Relaxed point defects in MgSnCu2Se4 (I-42m)

Each is one defect in a periodic cell, named by the atoms that it adds and removes. Nearby atoms may have rearranged, and its site needn't be the most stable one. Unless it was free, the lattice is the bulk crystal's, which may come from another functional.

One Se vacancy (Cu16Mg8Se31Sn8), relaxed in r2SCAN:
63
Lattice="-11.5986 0 0 0 -11.5986 0 17.3978 17.3978 11.4239" pbc="T T T"
Sn -2.9 -8.685 0.01
Sn -8.685 -2.9 0.01
Mg -5.895 -5.896 0.054
Sn -9.085 -9.086 0.175
Se -7.406 -7.406 1.473
Se -1.429 -7.188 1.521
Se -7.187 -1.429 1.521
Se -1.417 -1.417 1.54
Se -4.357 -4.357 1.553
Se 1.468 -4.346 1.568
Se -4.345 1.467 1.568
Cu 2.951 -5.837 2.777
Cu -0.023 -2.927 2.813
Cu -2.927 -0.023 2.813
Cu -5.836 2.95 2.777
Cu -2.901 -5.781 2.861
Cu -5.781 -2.901 2.861
Cu 3.234 -0.333 3.229
Cu -0.333 3.233 3.229
Se 4.347 -4.363 4.116
Se 1.415 -1.465 4.134
Se -1.465 1.415 4.134
Se -4.363 4.346 4.116
Se -1.45 -4.338 4.157
Se -4.338 -1.45 4.157
Se 4.394 1.485 4.164
Se 1.485 4.394 4.164
Mg 2.912 -2.908 5.699
Sn 0.024 0.024 5.744
Sn 5.825 0.003 5.743
Mg -2.908 2.912 5.699
Mg 2.917 2.916 5.741
Sn 0.003 5.824 5.743
Sn 5.829 5.828 5.691
Mg 8.714 8.714 5.745
Se 7.28 1.449 7.304
Se 1.47 1.47 7.306
Se 4.386 4.385 7.274
Se 10.146 4.355 7.276
Se 1.45 7.279 7.304
Se 7.257 7.256 7.294
Se 4.356 10.146 7.276
Se 10.175 10.174 7.299
Cu 5.832 2.927 8.565
Cu 11.607 2.934 8.577
Cu 2.927 5.832 8.565
Cu 8.755 5.856 8.59
Cu 11.596 8.737 8.624
Cu 5.857 8.755 8.59
Cu 2.935 11.606 8.577
Cu 8.738 11.595 8.624
Se 13.079 4.374 9.847
Se 4.374 13.079 9.847
Se 7.295 4.379 9.86
Se 4.379 7.295 9.86
Se 10.114 7.333 9.897
Se 7.333 10.114 9.897
Se 13.072 10.179 9.878
Se 10.18 13.071 9.878
Mg 11.6 5.88 11.347
Mg 5.88 11.599 11.347
Mg 5.824 5.823 11.372
Sn 14.499 14.499 11.413
